Relaxed crystal structures

BaHfF6 (Pmma), relaxed in r2SCAN+rVV10:
{"group": "Pmma", "cell": {"a": 7.357, "b": 3.548, "c": 8.158}, "sites": [["Ba", "2e", 0.25, 0, 0.2668], ["Hf", "2f", 0.25, 0.5, 0.7792], ["F", "2e", 0.25, 0, 0.5985], ["F", "2f", 0.25, 0.5, 0.0294], ["F", "4i", 0.0908, 0, 0.8597], ["F", "4j", 0.9959, 0.5, 0.3364]]}

BaHfF6 (P21212), relaxed in r2SCAN+rVV10:
{"group": "P2_12_12", "cell": {"a": 4.48, "b": 7.09, "c": 6.711}, "sites": [["Ba", "2b", 0, 0.5, 0.4386], ["Hf", "2a", 0, 0, 0.0807], ["F", "2a", 0, 0, 0.773], ["F", "2b", 0, 0.5, 0.8128], ["F", "4c", 0.2415, 0.2569, 0.012], ["F", "4c", 0.9866, 0.1627, 0.3436]]}

BaPtH6 (R-3), relaxed in r2SCAN+rVV10:
{"group": "R-3", "cell": {"a": 6.884, "c": 6.856}, "sites": [["Ba", "3b", 0, 0, 0.5], ["Pt", "3a", 0, 0, 0], ["H", "18f", 0.0731, 0.2172, 0.1405]]}

BaPtH6 (R-3m), relaxed in r2SCAN+rVV10:
{"group": "R-3m", "cell": {"a": 5.05, "c": 12.647}, "sites": [["Ba", "3b", 0, 0, 0.5], ["Pt", "3a", 0, 0, 0], ["H", "18h", 0.8443, 0.1557, 0.0714]]}
